Relaxed structures: amorphous Ta64Zr15Ba13Si8 oxide

A learned potential made each cell by melting and quenching, and DFT then relaxed it at 0 K.

A cell of the glass, with its volume free (Ba4O68Si2Ta20Zr5), relaxed in r2SCAN+rVV10:
99
Lattice="11.0823 0 0 0 11.0823 0 0 0 11.0823" pbc="T T T"
O 1.987 1.198 0.127
O 6.344 2.501 0.087
O 9.67 0.605 0.209
O 4.55 4.563 0.326
Ta 6.892 9.506 0.473
O 8.827 3.508 0.631
Ta 8.049 1.624 0.693
Ba 10.587 7.877 0.99
O 8.228 8.581 1.119
Zr 3.81 8.414 1.159
Ta 1.99 2.689 1.412
O 7.289 0.039 1.717
O 3.88 2.128 1.849
O 0.178 2.447 1.82
Zr 5.469 3.492 1.804
O 2.287 4.488 2.019
O 5.617 9.165 1.969
O 3.859 6.676 2.3
O 1.826 8.137 2.271
O 9.164 1.424 2.532
O 7.091 2.42 2.451
O 0.115 5.891 2.61
O 3.482 9.92 2.633
O 5.933 5.175 2.895
Ta 1.914 6.177 2.933
Ba 9.156 4.462 3.205
O 1.931 1.799 3.314
Ta 10.904 1.31 3.423
O 9.724 8.644 3.351
O 0.667 10.595 3.499
O 5.404 0.412 3.575
Ta 7.573 0.755 3.636
Ta 3.824 1.498 3.804
O 4.875 3.084 3.914
Ta 2.041 9.362 3.904
Ta 4.818 6.216 4.044
Ta 5.151 9.467 3.979
O 5.978 7.691 4.134
O 7.198 9.909 4.062
O 10.577 2.67 4.544
O 2.844 5.69 4.455
O 3.668 8.269 4.515
O 9.265 0.122 4.567
O 0.975 7.773 4.569
O 3.1 10.941 4.743
Ta 8.828 9.082 4.795
O 7.091 1.805 5.127
O 8.284 7.264 5.23
O 7.6 4.341 5.543
O 5.122 5.212 5.631
O 3.793 1.917 5.788
Zr 5.778 3.323 5.851
O 5.294 9.932 5.861
O 10.159 5.507 5.983
Si 0.645 8.331 6.064
O 1.766 9.534 6.086
O 10.246 8.986 6.25
O 0.879 1.006 6.337
Ta 8.329 5.818 6.467
Ta 2.57 0.513 6.567
Ba 9.429 2.092 6.756
O 7.714 9.415 6.799
O 0.946 7.298 7.25
Si 6.175 9.798 7.205
O 0.473 3.702 7.372
O 6.893 6.414 7.63
O 5.976 2.843 7.839
Zr 11.008 5.616 7.825
O 6.283 0.151 7.972
O 8.831 4.441 7.984
O 9.431 6.976 7.993
O 3.464 10.66 8.014
O 5.553 8.599 8.128
O 9.434 11.035 8.237
O 2.557 1.9 8.299
Ba 3.055 8.168 8.319
Zr 9.109 8.914 8.287
O 2.034 5.134 8.767
Ta 1.341 3.147 8.914
O 1.228 10.756 9.147
Ta 6.302 1.58 9.242
O 4.611 6.156 9.226
Ta 6.338 7.089 9.29
O 10.967 2.071 9.395
O 8.163 2.37 9.548
Ta 10.545 0.14 9.692
O 7.621 8.569 9.652
Ta 2.962 0.248 9.848
O 4.568 1.25 9.925
Ta 8.752 4.288 9.919
O 10.515 4.988 9.859
O 10.338 9.273 9.871
O 7.491 5.695 10.163
Ta 3.256 5.357 10.342
O 7.182 0.133 10.448
O 2.098 3.685 10.71
O 3.305 9.725 10.726
O 5.507 8.1 10.896
O 2.623 6.952 11.015

A cell of the glass, with its volume free (Ba4O68Si3Ta20Zr4), relaxed in r2SCAN+rVV10:
99
Lattice="11.2642 0 0 0 11.2642 0 0 0 11.2642" pbc="T T T"
O 2.358 3.252 0.109
O 8.572 10.721 0.215
O 10.019 2.418 0.333
Zr 2.542 5.279 0.379
Ta 0.668 2.536 0.612
Ba 6.888 8.792 0.595
O 5.664 3.241 0.735
O 9.605 8.007 0.725
O 6.031 0.051 1.487
O 0.626 4.458 1.538
O 3.066 7.096 1.473
O 6.779 5.566 1.552
O 0.441 8.621 1.716
Ta 2.373 8.75 1.78
O 3.506 10.282 1.781
O 3.597 4.537 2.049
Ba 8.442 1.192 2.121
O 0.906 1.633 2.144
Ta 4.925 3.393 2.584
O 9.311 3.732 2.626
O 9.279 6.166 2.616
O 4.207 1.703 2.658
Zr 10.065 8.097 2.916
Ta 4.976 10.921 2.942
Ta 10.779 4.849 2.996
O 6.867 3.321 3.064
Ta 7.777 4.97 3.133
O 8.1 8.696 3.087
O 5.566 9.175 3.385
O 2.187 8.945 3.691
O 0.054 6.543 3.931
O 6.663 6.333 3.985
O 6.483 0.454 4.112
O 10.355 9.546 4.291
O 4.826 3.988 4.447
O 3.547 11.175 4.368
Ba 2.083 2.183 4.531
O 0.121 4.013 4.543
Ta 6.914 8.091 4.487
O 2.49 4.889 4.763
Si 2.437 10.089 4.815
O 8.685 4.801 4.95
O 9.269 0.809 5.09
O 1.091 10.982 5.103
Si 4.001 5.028 5.365
O 4.408 6.601 5.436
O 8.435 7.75 5.574
Ta 7.36 0.791 5.692
Ta 0.896 5.6 5.68
Ta 10.527 10.732 5.756
O 7.243 2.625 6.043
O 5.861 8.702 6.051
O 2.985 9.4 6.149
O 2.069 6.939 6.3
O 8.051 10.37 6.492
Ta 8.034 4.282 6.615
O 6.479 5.262 6.678
O 10.777 6.411 6.83
Ta 3.716 7.786 6.835
O 5.907 0.33 6.9
O 3.889 4.4 6.866
O 10.529 9.412 7.103
O 0.996 4.462 7.161
O 0.011 0.65 7.255
Zr 9.422 7.752 7.37
Ta 6.399 9.896 7.603
O 8.509 5.798 7.942
O 8.907 3.229 8.013
O 4.832 6.67 8.101
O 4.628 9.325 8.123
O 7.43 8.164 8.157
Ta 6.681 6.362 8.42
O 2.619 7.801 8.543
Ta 4.046 4.433 8.757
Zr 0.403 5.541 8.853
O 2.165 10.821 8.928
Ta 0.261 0.105 9.046
O 3.934 2.693 9.029
O 6.07 4.482 9.082
O 7.193 10.616 9.224
O 10.458 7.312 9.263
O 9.604 0.811 9.352
O 2.333 5.108 9.403
Ta 3.12 9.321 9.556
O 10.821 4.025 9.748
Ta 9.15 2.945 9.889
O 10.963 9.805 9.928
Si 8.239 0.233 10.142
O 6.718 6.633 10.312
O 0.833 1.282 10.38
O 7.597 1.724 10.378
O 8.113 4.271 10.689
O 4.4 5.246 10.731
O 4.522 9.654 10.671
Ta 11.12 8.133 10.92
Ba 4.31 1.135 10.97
O 0.852 6.459 10.957
O 1.88 8.945 11.046
Ta 6.314 4.831 11.114

A cell of the glass, with its volume free (Ba4O68Si2Ta20Zr5), relaxed in r2SCAN+rVV10:
99
Lattice="11.2837 0 0 0 11.2837 0 0 0 11.2837" pbc="T T T"
Ta 8.396 4.598 0.141
O 11.036 8.66 0.138
Zr 5.745 6.514 0.231
Ta 9.446 7.613 0.327
O 1.289 1.546 0.39
O 1.481 6.729 0.424
O 5.848 8.814 0.604
O 7.783 6.429 0.949
O 2.381 9.683 0.862
Si 4.859 3.17 0.996
O 0.77 4.22 1.333
O 5.577 1.77 1.446
O 3.312 3.126 1.463
O 8.17 0.977 1.66
O 5.583 4.46 1.701
O 8.96 8.72 1.834
O 8.552 3.946 1.857
O 10.199 6.522 2.149
Ba 0.313 11.041 2.144
Ta 0.905 6.166 2.186
O 5.157 7.022 2.199
Si 6.686 1.022 2.403
Ta 5.652 8.94 2.587
O 6.092 10.812 2.552
O 2.664 5.715 2.694
Ta 2.081 3.386 2.938
O 1.604 1.723 3.345
Ta 8.771 7.459 3.306
O 0.822 7.781 3.277
Zr 4.608 5.371 3.46
O 7.098 8.45 3.586
O 6.879 1.889 3.74
Zr 7.644 3.827 3.703
O 0.564 4.574 3.667
O 7.831 5.944 3.734
O 4.199 9.058 3.751
O 3.427 3.74 4.173
O 10.42 1.855 4.39
O 5.939 4.335 4.606
O 11.102 10.37 4.7
O 9.683 8.117 4.804
O 4.585 6.678 4.955
Ta 0.535 8.505 5.068
O 8.817 4.04 5.22
O 2.098 9.59 5.156
Zr 10.81 3.819 5.257
Ta 3.476 8.188 5.352
O 1.907 7.181 5.638
Ta 10.422 0.547 5.734
Ba 4.794 2.286 6.026
O 10.933 5.754 6.018
O 8.877 10.904 6.144
O 5.452 11.107 6.151
O 7.033 8.552 6.31
O 1.203 3.281 6.356
Ba 6.831 5.901 6.597
O 9.985 2.371 6.818
O 11.088 8.332 6.877
O 4.276 8.564 6.984
Zr 8.905 9.032 7.028
Ta 5.791 9.742 7.228
O 0.198 0.297 7.32
Ta 10.817 6.509 7.72
O 5.381 4.232 7.844
O 9.042 7.034 7.845
Ta 1.743 3.462 8.119
O 2.624 5.226 8.126
O 3.06 2.248 8.207
O 10.878 4.557 8.324
O 7.463 9.775 8.358
Ta 9.699 3.012 8.53
O 8.038 3.834 8.474
O 5.955 1.63 8.603
O 9.983 9.795 8.699
O 9.198 1.199 9.074
O 5.114 10.028 9.086
O 0.385 2.234 9.156
Ta 6.157 3.315 9.221
O 0.72 6.949 9.168
Ta 10.927 11.245 9.152
O 6.047 7.471 9.702
O 1.275 10.398 9.74
Ta 2.478 6.076 9.839
O 2.978 7.948 9.842
O 1.713 4.197 10.139
Ta 6.594 9.23 10.088
Ba 3.752 0.655 10.222
O 8.401 8.538 10.425
O 6.745 4.983 10.499
O 4.811 3.085 10.66
O 7.563 2.709 10.832
O 9.91 3.219 10.775
O 4.006 5.716 10.837
O 9.743 5.845 10.786
Ta 1.573 8.799 10.82
O 7.107 11.066 10.78
Ta 8.431 1.003 11.044
O 10.209 0.224 11.075
Ta 0.537 3.074 11.122

A cell of the glass, with its volume free (Ba4O70Si3Ta20Zr5), relaxed in r2SCAN+rVV10:
102
Lattice="11.3289 0 0 0 11.3289 0 0 0 11.3289" pbc="T T T"
O 10.113 8.729 0.022
O 11.029 2.26 0.079
O 6.113 3.622 0.129
Zr 2.158 4.855 0.172
Ba 6.407 10.251 0.415
O 4.492 0.918 0.626
O 7.674 7.997 0.609
O 1.578 6.723 0.919
O 1.923 1.277 1.132
Ta 2.351 8.581 1.151
O 3.951 9.809 1.194
O 10.838 11.307 1.175
Si 0.324 1.419 1.345
Zr 4.516 2.981 1.315
O 0.394 4.582 1.27
O 9.651 6.618 1.547
O 3.284 4.43 1.75
Ta 3.317 0.163 1.993
O 7.622 0.568 2.126
Ta 0.047 6.19 2.106
O 7.104 6.103 2.285
O 1.77 10.249 2.302
Ta 7.957 7.853 2.473
O 0.512 8.116 2.513
O 9.243 9.285 2.496
Ta 11.074 9.881 2.586
O 3.226 7.828 2.813
O 0.081 1.881 2.896
O 5.816 3.669 2.88
O 6.358 8.822 2.875
O 4.045 1.689 2.952
Ta 6.549 5.081 3.745
O 4.133 10.522 3.694
Ta 4.578 8.618 3.753
O 11.204 5.608 3.9
Ta 7.676 0.339 3.965
O 8.317 4.605 4.236
O 5.399 6.717 4.194
O 11.082 10.475 4.241
O 8.68 7.228 4.308
O 2.131 0.931 4.425
Si 0.848 1.931 4.361
O 1.423 3.455 4.521
O 6.047 0.765 4.7
O 8.901 1.51 4.685
O 7.947 9.993 4.785
Ta 4.101 1.028 4.993
Ta 9.659 5.58 5.244
O 3.07 5.919 5.352
O 4.16 8.357 5.537
Ta 1.496 4.988 5.618
O 11.276 1.584 5.676
O 6.11 5.046 5.728
O 4.502 2.67 5.758
O 10.119 3.936 6.016
Zr 8.403 8.533 6.049
O 0.143 6.219 6.18
Ta 4.794 6.504 6.171
O 3.722 0.067 6.483
Ta 9.481 2.097 6.492
O 10.255 8.743 6.527
Ba 1.086 10.533 6.615
O 7.722 2.699 6.701
O 6.571 7.548 6.712
O 9.064 6.464 6.803
Zr 5.882 3.465 7.079
O 1.886 4.292 7.241
O 9.089 0.399 7.377
O 4.38 5.031 7.47
O 7.662 9.63 7.847
Zr 10.857 7.278 7.892
O 4.515 7.508 7.923
O 1.523 7.171 8.127
O 10.339 2.512 8.349
O 4.668 2.814 8.55
O 2.098 2.129 8.574
Ta 6.406 8.078 8.636
Si 8.164 11.061 8.566
O 6.992 4.288 8.718
O 2.682 9.539 8.674
Ta 3.122 3.927 8.789
O 11.163 9.149 8.796
Ta 3.005 7.804 9.077
Ba 4.093 0.349 9.162
O 6.991 0.625 9.217
O 8.208 7.645 9.322
Ta 0.447 2.31 9.495
O 5.547 9.412 9.482
O 0.548 0.38 9.698
O 3.1 5.657 9.731
O 10.587 6.496 9.757
O 1.113 4.056 9.864
O 9.145 10.843 9.904
O 5.889 6.681 9.966
Ta 6.68 5.026 10.333
Ta 10.976 10.123 10.31
O 3.415 3.331 10.745
Ta 9.21 7.13 10.857
O 8.395 5.272 10.972
O 3.326 7.962 10.952
Ba 8.34 1.99 11.185
O 1.2 9.48 11.274

A cell of the glass, with its volume free (Ba4O68Si2Ta20Zr5), relaxed in r2SCAN+rVV10:
99
Lattice="11.3095 0 0 0 11.3095 0 0 0 11.3095" pbc="T T T"
Zr 10.528 7.939 0.022
O 2.832 8.331 0.122
O 4.064 11.27 0.134
O 0.956 6.261 0.171
O 8.712 8.708 0.374
O 1.542 10.692 0.419
O 10.357 0.667 0.456
O 6.914 1.013 0.477
O 9.498 6.095 0.525
Ta 7.746 10.342 0.567
Ta 7.237 2.874 0.806
Zr 3.02 6.379 0.782
O 6.665 6.924 0.816
O 5.353 2.728 1.346
O 6.081 10.036 1.262
O 4.583 5.164 1.504
O 7.206 4.716 1.607
Zr 5.161 0.645 1.71
O 2.356 4.328 1.729
O 8.724 2.577 1.839
O 11.22 8.415 1.784
O 4.614 7.567 2.087
O 8.626 10.955 2.148
Ta 10.146 1.215 2.358
Ta 3.842 3.57 2.545
Ta 5.993 6.099 2.491
O 0.027 2.57 2.614
Ba 11.228 5.227 2.576
O 3.541 1.679 2.675
O 2.154 6.965 2.754
O 0.041 11.201 3.095
O 6.34 0.783 3.379
O 5.6 4.266 3.62
O 7.528 6.566 3.602
Zr 11.069 9.261 3.591
Ta 3.542 7.754 3.674
O 6.946 9.334 3.993
O 9.171 1.208 4.07
O 3.328 9.598 4.118
O 10.056 7.467 4.219
Ta 7.748 11.14 4.235
O 3.128 3.958 4.342
O 4.962 6.539 4.291
Ta 8.256 8.055 4.539
O 9.304 9.795 4.492
Ba 1.442 1.737 4.57
O 10.584 4.198 4.899
Ba 7.846 3.079 5.213
O 0.87 9.383 5.251
Zr 4.64 4.75 5.418
O 2.854 7.403 5.474
O 7.487 0.375 5.974
Ta 2.666 9.559 5.992
O 5.139 2.874 6.164
O 0.766 6.29 6.356
O 7.855 7.992 6.367
O 2.404 0.072 6.524
Ta 10.655 4.961 6.544
O 6.487 5.189 6.525
O 4.46 9.473 6.65
O 9.19 6.047 6.971
Si 2.224 6.767 6.994
O 3.517 5.613 7.052
O 0.568 1.754 7.231
O 9.543 3.406 7.265
Ba 10.673 8.55 7.444
O 9.434 10.598 7.432
Ta 7.296 6.514 7.514
O 2.098 8.387 7.464
O 5.754 7.552 7.893
Ta 5.15 2.324 7.96
O 2.994 2.924 7.99
O 0.472 4.306 7.987
Si 5.315 9.131 7.974
O 6.616 10.043 7.953
Ta 7.992 0.037 8.191
Ta 2.192 1.172 8.162
O 6.904 1.757 8.16
O 4.161 0.788 8.452
Ta 10.656 2.606 8.598
O 1.935 6.24 8.651
O 9.474 1.286 9.048
O 5.148 3.892 9.019
Ta 3.457 4.897 9.053
O 1.949 10.736 9.2
O 4.43 9.317 9.318
O 7.704 6.306 9.366
O 10.679 6.799 9.464
O 0.915 1.615 9.674
Ta 0.498 5.337 9.821
O 7.944 10.728 10.012
O 10.619 3.862 10.122
O 10.89 9.558 10.069
O 2.173 4.236 10.213
O 4.094 6.076 10.315
O 7.668 3.868 10.588
Ta 3.152 9.942 10.573
Ta 0.273 11.238 10.576
Ta 7.808 5.753 11.21

A cell of the glass, with its volume free (Ba4O68Si3Ta20Zr4), relaxed in r2SCAN+rVV10:
99
Lattice="10.9923 0 0 0 10.9923 0 0 0 10.9923" pbc="T T T"
Ta 2.042 10.769 0.003
Ba 10.173 5.955 0.289
Ta 9.397 10.045 0.419
O 4.6 8.085 0.614
O 0.109 10.709 0.598
O 1.981 1.903 0.709
O 9.352 2.232 0.69
O 1.951 7.211 0.894
Zr 6.492 4.824 0.962
Ta 3.762 6.467 1.174
O 5.969 0.245 1.302
Ta 7.289 1.424 1.27
O 8.944 8.367 1.271
O 2.745 4.628 1.522
O 8.327 4.319 1.714
Ta 3.758 2.626 1.75
O 5.645 2.955 1.783
O 7.055 6.553 1.796
O 2.292 9.767 1.814
Zr 4.545 9.803 1.827
O 0.18 3.939 2.034
O 8.539 10.903 2.067
O 3.799 0.887 2.231
O 4.944 5.595 2.531
Ta 9.543 3.165 2.61
O 6.377 9.197 2.623
Ta 7.819 7.887 2.747
Ta 1.591 8.057 2.653
O 10.97 8.961 2.933
O 0.821 6.293 2.963
O 3.518 7.608 2.972
O 7.83 2.034 3.054
Ta 1.649 4.555 3.215
O 10.258 1.459 3.281
O 2.919 3.034 3.386
Ba 1.613 0.547 3.848
O 9.114 6.946 3.773
O 4.425 9.929 4.037
Ta 8.853 0.297 4.057
O 8.351 9.333 4.205
O 9.22 4.014 4.31
Ta 4.783 6.323 4.383
O 6.267 7.596 4.488
O 6.963 0.333 4.646
O 2.791 5.595 4.561
O 0.732 3.735 4.67
Ta 6.075 9.611 4.728
O 1.482 8.153 4.806
Zr 10.237 8.222 4.849
O 10.334 10.414 5.129
O 5.512 4.926 5.171
O 3.535 1.165 5.326
Ba 6.824 2.886 5.629
O 9.173 1.47 5.76
Ta 10.328 4.531 5.823
O 0.102 6.247 5.793
O 4.002 7.28 5.991
Ta 2.178 6.802 6.084
O 9.19 8.123 6.531
O 1.118 1.1 6.615
O 5.893 9.822 6.635
O 8.703 4.656 6.819
Ta 10.321 0.459 6.957
Ta 3.104 1.095 7.024
O 0.29 3.713 7.279
O 5.118 1.368 7.43
O 2.27 5.39 7.426
O 0.205 9.788 7.521
O 2.922 10.212 7.52
O 8.588 10.418 7.601
O 2.984 2.952 7.674
O 1.939 7.857 7.678
Si 1.741 3.97 7.947
O 7.099 6.957 7.881
Si 1.641 9.382 8.094
Ta 6.695 10.884 8.119
O 7.544 1.753 8.333
O 6.318 4.156 8.253
Ta 8.569 8.32 8.261
Ta 7.862 5.316 8.51
O 10.218 1.332 8.708
Ba 4.763 7.709 8.836
O 9.384 6.666 8.861
O 6.917 9.198 9.017
Zr 5.538 2.483 9.137
O 2.167 1.096 9.396
O 9.205 3.965 9.37
O 5.736 0.493 9.606
O 1.551 3.782 9.594
O 1.653 9.436 9.718
Ta 8.904 2.193 9.766
O 9.563 9.103 9.795
Si 2.35 2.499 10.205
O 7.431 5.568 10.353
O 3.944 2.824 10.521
O 8.186 0.347 10.614
O 6.993 2.72 10.695
O 4.749 5.54 10.858
O 3.831 10.486 10.957
